Relaxed structures from a DFT study of these cases:
- a Si dangling bond (backed by three O) with added OH near the interface of SiO2 on the polar faces of 4H-SiC
- a Si dangling bond (backed by three O) near the interface of SiO2 on the polar faces of 4H-SiC

They can include metastable forms and reference structures, such as a clean host or a free molecule. Learned potentials proposed many of the starting structures, and made any amorphous part.

A periodic cell (C91H8O64Si120), relaxed in r2SCAN:
283
Lattice="11.0972 0 0 -0.4268 11.089 0 -0.8096 0.6209 25.9901" pbc="T T T"
C 4.066 4.637 0.5
C 4.937 1.637 0.638
C 3.175 7.629 0.618
C 7.965 1.044 0.727
C 1.89 2.385 0.75
C 0.976 5.305 0.718
C 6.162 6.866 0.692
C 8.28 9.03 0.691
C 2.322 10.564 0.748
C 10.855 0.115 0.752
C 10.018 3.055 0.775
C 7.037 3.893 0.769
C 9.187 6.07 0.806
C 0.187 8.292 0.793
C 5.308 9.819 0.773
Si 3.631 2.901 1.226
Si 2.758 5.856 1.161
Si 6.6 2.178 1.339
Si 5.743 5.133 1.287
Si 7.858 7.325 1.343
Si 4.881 8.089 1.324
Si 1.9 8.822 1.333
Si 7.038 10.325 1.261
Si 1.464 0.665 1.369
Si 0.61 3.582 1.373
Si 8.742 4.321 1.381
Si -0.221 6.589 1.426
Si 9.987 9.503 1.367
Si 4.038 11.046 1.352
Si 9.637 1.368 1.484
C 2.755 5.846 3.117
C 6.599 2.155 3.227
C 3.625 2.901 3.155
C 5.734 5.115 3.188
C 7.88 7.323 3.226
C 4.883 8.075 3.209
C 1.91 8.809 3.223
C 10.005 9.524 3.249
C 7.039 10.315 3.182
C 4.039 11.039 3.232
C 1.473 0.672 3.25
C 9.607 1.391 3.32
C 0.624 3.612 3.253
C 8.741 4.36 3.254
C -0.216 6.575 3.28
Si 3.189 1.182 3.848
Si 5.315 3.39 3.835
Si 2.345 4.129 3.813
Si 7.443 5.598 3.847
Si 4.453 6.344 3.816
Si 1.502 7.075 3.843
Si 6.596 8.575 3.829
Si 6.176 0.432 3.852
Si 0.215 1.899 3.912
Si 8.303 2.636 3.882
Si 10.45 4.847 3.883
Si 9.587 7.808 3.88
Si 3.611 9.31 3.857
Si 0.624 10.03 3.871
Si 8.731 10.754 3.889
C 6.175 0.421 5.747
C 5.318 3.385 5.737
C 2.349 4.129 5.727
C 7.448 5.6 5.739
C 4.459 6.347 5.722
C 1.499 7.077 5.74
C 6.595 8.569 5.73
C 3.189 1.177 5.753
C 0.206 1.901 5.787
C 8.302 2.636 5.763
C 10.448 4.853 5.763
C 9.59 7.811 5.763
C 3.613 9.308 5.753
C 0.627 10.034 5.767
C 8.729 10.759 5.771
Si 1.487 0.673 6.398
Si 9.584 1.4 6.381
Si 6.591 2.142 6.373
Si 3.618 2.897 6.381
Si 0.645 3.633 6.376
Si 8.733 4.365 6.368
Si 5.735 5.115 6.356
Si 2.768 5.848 6.377
Si -0.211 6.582 6.367
Si 7.87 7.332 6.359
Si 4.89 8.071 6.366
Si 1.913 8.802 6.384
Si 10.016 9.536 6.394
Si 7.021 10.282 6.39
Si 4.042 11.03 6.385
C 8.737 4.364 8.246
C 5.732 5.118 8.241
C -0.207 6.588 8.244
C 7.868 7.338 8.235
C 1.485 0.677 8.288
C 9.583 1.398 8.255
C 6.587 2.133 8.257
C 3.619 2.892 8.282
C 0.65 3.634 8.256
C 2.765 5.848 8.277
C 4.892 8.07 8.263
C 1.913 8.803 8.276
C 10.017 9.542 8.279
C 7.02 10.286 8.283
C 4.041 11.027 8.283
Si 6.999 3.865 8.838
Si 9.168 6.121 8.828
Si 7.88 0.924 8.914
Si 4.888 1.659 8.938
Si 1.916 2.408 8.924
Si 10.045 3.113 8.85
Si 4.039 4.615 8.917
Si 1.059 5.353 8.911
Si 6.17 6.838 8.889
Si 3.195 7.572 8.916
Si 0.203 8.307 8.9
Si 8.302 9.052 8.903
Si 5.315 9.79 8.92
Si 2.337 10.529 8.914
Si -0.658 11.273 8.907
C 10.057 3.103 10.713
C 6.991 3.856 10.69
C 9.168 6.127 10.678
C 7.884 0.929 10.826
C 1.914 2.417 10.831
C 4.044 4.617 10.826
C 1.058 5.35 10.822
C 6.172 6.837 10.787
C 3.198 7.574 10.823
C 0.198 8.302 10.791
C 8.301 9.052 10.799
C 5.315 9.79 10.826
C 2.333 10.531 10.803
C -0.662 11.281 10.8
C 4.886 1.658 10.868
Si 8.738 4.362 11.108
Si 1.478 0.682 11.413
Si 5.777 5.1 11.395
Si -0.252 6.569 11.403
Si 7.887 7.307 11.395
Si 1.901 8.806 11.421
Si 10.019 9.55 11.401
Si 7.026 10.286 11.444
Si 9.593 1.433 11.455
Si 6.612 2.171 11.454
Si 3.607 2.909 11.505
Si 0.61 3.629 11.461
Si 2.77 5.851 11.462
Si 4.907 8.066 11.469
Si 4.027 11.005 11.481
C 8.745 4.347 12.833
C 1.483 0.684 13.271
C 5.821 5.087 13.277
C -0.279 6.542 13.307
C 7.906 7.279 13.294
C 1.882 8.803 13.295
C 10.021 9.566 13.271
C 7.026 10.287 13.334
C 9.591 1.46 13.435
C 6.626 2.183 13.387
C 0.57 3.633 13.416
C 2.789 5.866 13.371
C 4.925 8.06 13.415
C 4.025 10.987 13.404
C 3.589 2.929 13.472
Si 7.642 5.445 13.809
Si 8.361 2.886 13.89
Si 10.201 4.8 13.861
Si 4.561 6.303 13.937
Si 1.426 7.081 13.907
Si 9.602 7.823 13.858
Si 0.623 10.052 13.892
Si 8.735 10.787 13.936
Si 6.174 0.435 13.969
Si 3.17 1.154 13.968
Si 0.232 1.881 13.999
Si 5.357 3.419 13.971
Si 6.667 8.535 13.973
Si 3.559 9.223 14.034
Si 2.249 4.204 14.057
C 8.725 4.414 15.158
H 1.266 7.158 15.355
O 9.544 7.959 15.49
O 0.673 10.219 15.539
O 6.062 0.442 15.587
O 2.966 1.03 15.601
O 5.536 3.627 15.602
O 4.803 6.161 15.568
O 6.995 8.579 15.609
O 3.315 8.948 15.648
O 8.741 10.535 15.57
O 0.438 1.667 15.662
O 1.982 4.493 15.672
Si 8.495 9.024 16.139
Si 1.539 0.55 16.228
H 8.705 4.454 16.244
Si 5.19 4.907 16.536
Si 6.226 0.781 17.143
H 10.405 1.753 17.087
Si 2.407 5.129 17.115
O 2.471 6.746 17.105
Si 3.09 8.249 17.111
O 7.45 1.82 17.305
O 3.879 4.532 17.399
O 4.885 1.483 17.738
O 6.266 5.277 17.68
O 4.569 8.225 17.747
O 8.762 8.98 17.708
O 1.233 11.505 17.829
O 10.015 1.527 17.944
O 6.1 10.45 17.885
O 2.099 9.101 18.07
O 1.507 4.584 18.346
Si 8.613 2.167 18.375
O 8.745 3.788 18.508
Si 5.592 9.098 18.618
O 8.955 6.498 18.692
Si 8.4 8.004 18.939
Si 1.483 10.323 18.939
O 6.785 8.09 19.049
Si 4.55 2.222 19.147
O 2.985 2.592 19.293
Si 5.896 5.034 19.278
O 5.475 3.493 19.43
Si 8.722 5.089 19.475
O 0.066 10.019 19.643
Si 1.877 3.698 19.669
O 8.158 1.465 19.764
O 4.731 5.993 19.845
O 4.849 9.536 19.976
O 7.251 5.23 20.137
O 0.515 2.99 20.201
O 2.508 10.664 20.17
O 4.98 1.152 20.274
H 5.014 6.8 20.281
O 9.05 8.598 20.28
O 9.819 4.886 20.636
Si 4.062 10.76 20.665
Si -1.001 9.705 20.815
O 2.412 4.62 20.912
Si 8.664 1.178 21.267
Si -0.522 3.61 21.297
O 9.258 11.002 21.3
O 9.502 2.494 21.725
O 1.054 6.7 21.758
O -0.224 9.038 22.071
O 7.347 0.932 22.197
Si 1.639 5.244 22.19
O 4.525 10.662 22.215
O 0.387 4.225 22.513
Si 0.197 7.647 22.754
Si 5.624 11.524 23.059
O 9.964 6.811 23.199
O 2.519 5.512 23.524
O 5.218 1.57 23.821
O 1.144 7.928 24.045
O 8.832 4.469 24.093
O 4.12 3.706 24.219
O 9.769 2.039 24.309
O 5.08 5.997 24.302
O 3.941 8.19 24.26
O 6.68 8.251 24.269
O 2.394 10.124 24.326
O 8.713 10.381 24.324
O 6.165 10.657 24.298
O 0.003 11.243 24.323
O 2.622 1.593 24.36
Si 9.592 5.885 24.464
Si 3.681 5.18 24.605
Si 4.078 2.21 24.743
Si 5.323 7.519 24.815
Si 2.446 8.569 24.76
Si 7.321 9.675 24.828
Si 1.503 11.326 24.895
Si 9.636 11.632 24.878
Si 8.801 3.129 25.037
O 7.448 2.147 25.317
O -0.091 5.671 25.277
O 8.551 6.772 25.347
H 1 3.018 25.644
H 6.258 4.502 25.664
H -0.641 8.866 25.688
H 4.465 10.45 25.671

A periodic cell (C91H8O64Si120), relaxed in r2SCAN:
283
Lattice="11.0972 0 0 -0.4268 11.089 0 -0.8096 0.6209 25.9901" pbc="T T T"
C 4.063 4.635 0.501
C 4.934 1.635 0.642
C 3.172 7.626 0.623
C 7.963 1.042 0.731
C 0.974 5.302 0.722
C 6.16 6.863 0.695
C 8.278 9.028 0.696
C 10.853 0.112 0.758
C 1.888 2.382 0.754
C 10.015 3.052 0.779
C 7.035 3.89 0.773
C 9.185 6.067 0.81
C 0.185 8.289 0.797
C 5.306 9.816 0.778
C 2.319 10.561 0.753
Si 3.628 2.898 1.23
Si 2.756 5.854 1.166
Si 6.598 2.175 1.343
Si 5.741 5.131 1.29
Si 7.855 7.322 1.347
Si 4.88 8.085 1.328
Si 1.898 8.819 1.338
Si 7.035 10.322 1.265
Si 1.461 0.661 1.374
Si 0.607 3.579 1.378
Si 8.74 4.318 1.386
Si -0.223 6.586 1.43
Si 9.985 9.5 1.372
Si 4.036 11.043 1.357
Si 9.635 1.365 1.489
C 2.753 5.844 3.122
C 6.597 2.152 3.231
C 3.622 2.899 3.158
C 5.731 5.112 3.191
C 7.878 7.32 3.23
C 4.88 8.072 3.213
C 1.907 8.806 3.227
C 7.036 10.312 3.187
C 4.037 11.037 3.237
C 1.471 0.669 3.255
C 9.604 1.388 3.325
C 0.621 3.61 3.257
C 8.738 4.357 3.258
C -0.219 6.572 3.284
C 10.002 9.522 3.254
Si 5.312 3.387 3.839
Si 2.343 4.126 3.818
Si 4.451 6.342 3.82
Si 1.499 7.073 3.848
Si 6.594 8.572 3.833
Si 6.173 0.43 3.857
Si 3.187 1.179 3.853
Si 0.212 1.896 3.916
Si 8.301 2.633 3.887
Si 10.448 4.844 3.888
Si 7.44 5.595 3.851
Si 9.584 7.805 3.885
Si 3.609 9.307 3.861
Si 0.621 10.027 3.876
Si 8.729 10.751 3.894
C 5.316 3.382 5.741
C 2.346 4.126 5.731
C 7.445 5.597 5.744
C 4.457 6.344 5.726
C 1.496 7.074 5.745
C 6.593 8.567 5.734
C 6.173 0.418 5.751
C 3.187 1.174 5.757
C 0.203 1.898 5.792
C 8.3 2.633 5.768
C 10.446 4.85 5.768
C 9.587 7.808 5.768
C 3.61 9.305 5.757
C 0.624 10.031 5.772
C 8.727 10.756 5.776
Si 1.484 0.67 6.403
Si 9.582 1.397 6.386
Si 6.588 2.139 6.378
Si 3.616 2.894 6.386
Si 0.643 3.63 6.381
Si 8.73 4.362 6.373
Si 5.732 5.112 6.361
Si 2.765 5.845 6.382
Si -0.214 6.58 6.372
Si 7.867 7.329 6.363
Si 4.887 8.068 6.371
Si 1.91 8.799 6.389
Si 10.013 9.533 6.399
Si 7.018 10.279 6.395
Si 4.04 11.028 6.39
C 5.73 5.115 8.246
C -0.21 6.585 8.248
C 7.865 7.336 8.24
C 1.482 0.674 8.293
C 9.58 1.395 8.259
C 6.584 2.13 8.262
C 3.617 2.889 8.286
C 0.647 3.631 8.26
C 8.734 4.361 8.251
C 2.763 5.845 8.281
C 4.89 8.067 8.267
C 1.91 8.8 8.28
C 10.014 9.539 8.283
C 7.017 10.283 8.288
C 4.038 11.024 8.288
Si 6.996 3.862 8.843
Si 9.165 6.118 8.832
Si 7.877 0.921 8.92
Si 4.886 1.656 8.943
Si 1.914 2.405 8.928
Si 10.042 3.11 8.855
Si 4.037 4.612 8.922
Si 1.056 5.35 8.915
Si 6.167 6.835 8.893
Si 3.192 7.569 8.92
Si 0.201 8.304 8.905
Si 8.3 9.05 8.908
Si 5.312 9.787 8.926
Si 2.335 10.526 8.919
Si -0.661 11.27 8.912
C 10.053 3.099 10.716
C 6.987 3.852 10.695
C 9.165 6.123 10.682
C 7.881 0.926 10.832
C 1.912 2.414 10.836
C 4.041 4.614 10.831
C 1.054 5.347 10.825
C 6.169 6.834 10.792
C 3.196 7.572 10.827
C 0.196 8.299 10.796
C 8.299 9.049 10.803
C 5.312 9.787 10.832
C 2.33 10.528 10.808
C -0.665 11.279 10.805
C 4.883 1.655 10.874
Si 8.735 4.359 11.113
Si 1.476 0.679 11.418
Si 5.774 5.097 11.401
Si -0.255 6.565 11.407
Si 7.885 7.303 11.399
Si 1.898 8.803 11.426
Si 10.016 9.547 11.406
Si 7.023 10.283 11.45
Si 9.59 1.43 11.461
Si 6.609 2.168 11.461
Si 3.605 2.906 11.511
Si 0.606 3.625 11.463
Si 2.767 5.848 11.464
Si 4.904 8.064 11.474
Si 4.024 11.002 11.487
C 8.741 4.343 12.838
C 1.48 0.681 13.276
C 5.818 5.085 13.283
C -0.282 6.538 13.31
C 7.904 7.275 13.297
C 1.879 8.801 13.3
C 10.019 9.563 13.276
C 7.023 10.283 13.34
C 9.588 1.457 13.441
C 6.623 2.179 13.396
C 0.566 3.628 13.415
C 2.785 5.863 13.372
C 4.921 8.058 13.419
C 4.022 10.984 13.409
C 3.587 2.927 13.479
Si 7.639 5.443 13.814
Si 8.359 2.883 13.896
Si 10.199 4.797 13.865
Si 4.556 6.301 13.94
Si 1.423 7.078 13.91
Si 9.599 7.82 13.862
Si 0.62 10.049 13.897
Si 8.732 10.782 13.942
Si 6.171 0.43 13.977
Si 3.167 1.151 13.975
Si 0.229 1.878 14.004
Si 5.356 3.418 13.982
Si 6.665 8.531 13.979
Si 3.556 9.219 14.041
Si 2.244 4.201 14.053
C 8.724 4.412 15.163
H 1.262 7.156 15.357
O 9.544 7.954 15.493
O 0.672 10.217 15.545
O 6.055 0.428 15.595
O 2.963 1.029 15.607
O 5.543 3.635 15.613
O 4.788 6.161 15.572
O 6.995 8.571 15.613
O 8.739 10.529 15.576
O 0.434 1.665 15.667
O 1.96 4.493 15.665
O 3.312 8.944 15.654
Si 8.494 9.018 16.146
Si 1.536 0.548 16.234
H 8.705 4.453 16.249
Si 5.18 4.913 16.545
H 10.4 1.747 17.099
Si 2.394 5.128 17.101
O 2.458 6.743 17.11
Si 3.085 8.245 17.118
Si 6.226 0.744 17.156
O 7.449 1.789 17.311
O 3.859 4.517 17.387
O 6.234 5.307 17.701
O 8.772 8.97 17.713
O 4.888 1.452 17.757
O 4.557 8.209 17.759
O 1.231 11.506 17.836
O 6.098 10.413 17.887
O 10.015 1.532 17.961
O 2.09 9.098 18.073
O 1.496 4.582 18.337
Si 8.603 2.157 18.382
O 8.724 3.78 18.509
Si 5.585 9.063 18.643
O 8.959 6.485 18.692
Si 8.399 7.991 18.941
Si 1.482 10.322 18.945
O 6.791 8.068 19.043
Si 4.562 2.21 19.156
O 2.999 2.605 19.297
Si 5.873 5.039 19.296
O 5.495 3.477 19.43
Si 8.704 5.081 19.475
Si 1.875 3.695 19.65
O 0.064 10.02 19.649
O 8.151 1.462 19.775
O 4.724 6.011 19.863
O 4.854 9.551 19.984
O 7.238 5.235 20.138
O 0.531 2.992 20.208
O 2.505 10.664 20.176
O 4.967 1.158 20.305
H 3.96 5.606 20.294
O 9.056 8.582 20.281
O 9.807 4.869 20.635
Si 4.059 10.756 20.677
Si 10.091 9.697 20.816
O 2.434 4.668 20.876
Si 8.66 1.168 21.274
Si -0.524 3.602 21.294
O 9.247 10.99 21.303
O 9.516 2.477 21.728
O 1.048 6.706 21.753
O -0.228 9.04 22.078
O 7.346 0.931 22.209
Si 1.639 5.257 22.186
O 4.518 10.66 22.23
O 0.408 4.219 22.494
Si 0.193 7.65 22.758
Si 5.62 11.521 23.067
O 9.966 6.803 23.201
O 2.535 5.516 23.505
O 5.219 1.572 23.829
O 1.145 7.919 24.046
O 8.837 4.464 24.095
O 4.106 3.702 24.218
O 9.77 2.036 24.315
O 5.083 5.99 24.309
O 3.938 8.182 24.266
O 6.68 8.249 24.275
O 2.39 10.118 24.331
O 8.71 10.379 24.329
O 6.162 10.657 24.308
O 0.001 11.239 24.329
O 2.621 1.586 24.363
Si 9.591 5.882 24.47
Si 3.682 5.179 24.608
Si 4.075 2.206 24.748
Si 5.324 7.515 24.816
Si 2.445 8.563 24.764
Si 7.318 9.673 24.833
Si 1.501 11.321 24.901
Si 9.635 11.629 24.883
Si 8.801 3.125 25.042
O 7.448 2.144 25.322
O -0.091 5.668 25.281
O 8.549 6.767 25.351
H 0.997 3.014 25.649
H 6.258 4.499 25.668
H -0.644 8.864 25.692
H 4.463 10.448 25.675

A periodic cell (C91H8O64Si120), relaxed in r2SCAN:
283
Lattice="11.0972 0 0 -0.4268 11.089 0 -0.8096 0.6209 25.9901" pbc="T T T"
C 4.062 4.638 0.504
C 4.933 1.638 0.643
C 3.172 7.629 0.622
C 7.962 1.044 0.73
C 0.973 5.305 0.722
C 6.159 6.866 0.694
C 8.277 9.03 0.695
C 10.852 0.115 0.756
C 1.888 2.386 0.754
C 10.015 3.055 0.779
C 7.035 3.893 0.771
C 9.184 6.07 0.81
C 0.185 8.292 0.796
C 5.305 9.819 0.777
C 2.319 10.564 0.752
Si 3.627 2.902 1.23
Si 2.755 5.856 1.165
Si 6.597 2.179 1.342
Si 5.74 5.133 1.289
Si 7.855 7.325 1.346
Si 4.879 8.088 1.327
Si 1.897 8.822 1.336
Si 7.035 10.324 1.264
Si 1.461 0.665 1.372
Si 0.607 3.583 1.376
Si 8.739 4.321 1.384
Si -0.224 6.589 1.429
Si 9.985 9.503 1.37
Si 4.035 11.046 1.356
Si 9.635 1.368 1.488
C 2.753 5.847 3.121
C 6.597 2.155 3.23
C 3.622 2.902 3.159
C 5.731 5.115 3.19
C 7.878 7.323 3.229
C 4.88 8.075 3.212
C 1.907 8.809 3.226
C 7.037 10.315 3.186
C 4.037 11.039 3.236
C 1.471 0.672 3.254
C 9.604 1.391 3.324
C 0.621 3.613 3.256
C 8.738 4.36 3.257
C -0.219 6.575 3.283
C 10.002 9.525 3.253
Si 5.312 3.39 3.837
Si 2.343 4.129 3.816
Si 7.441 5.598 3.85
Si 4.451 6.345 3.818
Si 1.499 7.076 3.846
Si 6.594 8.574 3.832
Si 6.173 0.432 3.855
Si 3.187 1.182 3.852
Si 0.213 1.899 3.915
Si 8.301 2.636 3.885
Si 10.448 4.847 3.886
Si 9.584 7.808 3.883
Si 3.609 9.31 3.86
Si 0.621 10.03 3.874
Si 8.729 10.754 3.892
C 6.173 0.421 5.75
C 5.316 3.385 5.74
C 2.346 4.13 5.73
C 7.445 5.6 5.742
C 4.457 6.347 5.725
C 1.497 7.077 5.744
C 6.593 8.569 5.733
C 3.187 1.177 5.756
C 0.204 1.901 5.79
C 8.3 2.636 5.766
C 10.447 4.854 5.766
C 9.588 7.811 5.767
C 3.611 9.308 5.756
C 0.625 10.034 5.771
C 8.728 10.759 5.775
Si 1.485 0.673 6.401
Si 9.583 1.399 6.384
Si 6.589 2.142 6.375
Si 3.616 2.897 6.383
Si 0.643 3.633 6.379
Si 8.731 4.365 6.37
Si 5.733 5.115 6.358
Si 2.766 5.848 6.38
Si -0.213 6.583 6.37
Si 7.868 7.332 6.361
Si 4.888 8.071 6.369
Si 1.911 8.802 6.387
Si 10.014 9.536 6.397
Si 7.019 10.282 6.393
Si 4.04 11.03 6.387
C 8.736 4.364 8.248
C 5.731 5.118 8.243
C -0.208 6.588 8.247
C 7.867 7.338 8.238
C 1.484 0.676 8.291
C 9.582 1.397 8.257
C 6.586 2.133 8.259
C 3.618 2.892 8.284
C 0.649 3.634 8.258
C 2.763 5.848 8.28
C 4.891 8.07 8.266
C 1.911 8.803 8.279
C 10.016 9.541 8.283
C 7.019 10.285 8.286
C 4.039 11.027 8.286
Si 6.997 3.865 8.839
Si 9.167 6.121 8.83
Si 7.879 0.923 8.915
Si 4.887 1.658 8.939
Si 1.914 2.407 8.925
Si 10.043 3.113 8.852
Si 4.038 4.615 8.919
Si 1.057 5.353 8.912
Si 6.169 6.838 8.89
Si 3.193 7.572 8.919
Si 0.203 8.307 8.904
Si 8.301 9.052 8.906
Si 5.313 9.79 8.923
Si 2.336 10.529 8.917
Si -0.659 11.272 8.91
C 10.055 3.102 10.714
C 6.99 3.856 10.69
C 9.167 6.127 10.681
C 7.883 0.928 10.827
C 1.912 2.416 10.833
C 4.042 4.616 10.828
C 1.056 5.35 10.824
C 6.171 6.837 10.789
C 3.198 7.574 10.827
C 0.199 8.302 10.797
C 8.301 9.052 10.802
C 5.314 9.79 10.83
C 2.332 10.53 10.807
C -0.663 11.281 10.803
C 4.884 1.657 10.87
Si 8.737 4.362 11.11
Si 1.477 0.682 11.416
Si 5.776 5.1 11.395
Si -0.252 6.568 11.406
Si 7.887 7.306 11.397
Si 1.903 8.806 11.428
Si 10.019 9.55 11.404
Si 7.025 10.286 11.447
Si 9.592 1.433 11.457
Si 6.612 2.17 11.451
Si 3.605 2.908 11.505
Si 0.607 3.628 11.46
Si 2.769 5.85 11.462
Si 4.907 8.066 11.471
Si 4.026 11.004 11.483
C 8.744 4.347 12.834
C 1.482 0.684 13.274
C 5.821 5.087 13.276
C -0.279 6.541 13.311
C 7.906 7.278 13.296
C 1.885 8.803 13.307
C 10.022 9.566 13.275
C 7.025 10.287 13.338
C 9.589 1.46 13.437
C 6.627 2.183 13.38
C 0.567 3.631 13.413
C 2.787 5.865 13.371
C 4.925 8.059 13.418
C 4.024 10.986 13.407
C 3.587 2.928 13.473
Si 7.641 5.444 13.81
Si 8.36 2.886 13.89
Si 10.2 4.799 13.863
Si 4.559 6.301 13.935
Si 1.427 7.08 13.911
Si 9.601 7.822 13.86
Si 0.623 10.052 13.897
Si 8.734 10.786 13.939
Si 6.173 0.439 13.967
Si 3.169 1.154 13.972
Si 0.23 1.88 14
Si 5.357 3.416 13.964
Si 6.668 8.534 13.978
Si 3.565 9.222 14.044
Si 2.244 4.203 14.053
C 8.724 4.412 15.16
H 1.271 7.159 15.36
O 9.545 7.958 15.492
O 0.678 10.219 15.545
O 6.046 0.469 15.583
O 2.964 1.033 15.605
O 5.547 3.618 15.595
O 4.796 6.156 15.566
O 6.995 8.577 15.614
O 8.741 10.534 15.573
O 0.435 1.668 15.663
O 1.955 4.498 15.665
O 3.353 8.944 15.671
Si 8.497 9.024 16.143
Si 1.536 0.554 16.232
H 8.703 4.451 16.246
Si 5.185 4.893 16.523
Si 6.212 0.787 17.142
H 10.395 1.762 17.094
Si 2.396 5.117 17.107
O 2.476 6.737 17.118
Si 3.075 8.247 17.122
O 7.443 1.814 17.313
O 3.865 4.503 17.366
O 6.252 5.281 17.668
O 8.778 8.98 17.709
O 4.88 1.482 17.762
O 4.526 8.186 17.849
O 6.074 10.432 17.842
O 1.23 11.511 17.833
O 10.007 1.534 17.951
O 2.072 9.101 18.063
O 1.502 4.588 18.346
Si 8.603 2.167 18.386
O 8.726 3.787 18.522
Si 5.597 9.111 18.639
O 8.947 6.494 18.698
Si 8.403 8.004 18.939
Si 1.475 10.329 18.943
O 6.79 8.098 19.026
Si 4.542 2.236 19.165
O 2.974 2.601 19.295
Si 5.871 5.048 19.265
H 4.499 6.783 19.255
O 5.474 3.501 19.447
Si 8.695 5.091 19.487
Si 1.867 3.705 19.675
O 0.061 10.03 19.652
O 8.149 1.456 19.77
O 4.687 6.002 19.786
O 4.888 9.591 19.992
O 7.22 5.243 20.133
O 0.499 3.004 20.201
O 2.513 10.656 20.165
O 4.955 1.181 20.31
O 9.049 8.599 20.281
O 9.788 4.888 20.652
Si 4.058 10.779 20.683
Si 10.09 9.707 20.822
O 2.404 4.624 20.916
Si 8.656 1.176 21.275
Si -0.537 3.617 21.303
O 9.249 11.002 21.31
O 9.494 2.492 21.729
O 1.046 6.704 21.761
O -0.228 9.041 22.077
O 7.338 0.93 22.205
Si 1.632 5.249 22.195
O 4.506 10.674 22.236
O 0.377 4.231 22.515
Si 0.192 7.65 22.759
Si 5.617 11.527 23.072
O 9.959 6.814 23.204
O 2.509 5.515 23.531
O 5.221 1.577 23.837
O 1.139 7.929 24.05
O 8.83 4.469 24.097
O 4.106 3.707 24.221
O 9.769 2.04 24.313
O 5.076 5.995 24.31
O 3.937 8.19 24.265
O 6.678 8.251 24.274
O 2.39 10.123 24.331
O 8.709 10.382 24.328
O 6.16 10.657 24.307
O 0 11.242 24.328
O 2.62 1.59 24.363
Si 9.589 5.886 24.468
Si 3.675 5.182 24.608
Si 4.073 2.212 24.75
Si 5.321 7.517 24.815
Si 2.443 8.568 24.763
Si 7.318 9.674 24.832
Si 1.5 11.325 24.9
Si 9.633 11.632 24.882
Si 8.8 3.129 25.041
O 7.449 2.145 25.321
O -0.095 5.671 25.281
O 8.547 6.772 25.352
H 0.997 3.019 25.648
H 6.256 4.503 25.667
H -0.644 8.866 25.691
H 4.462 10.451 25.675
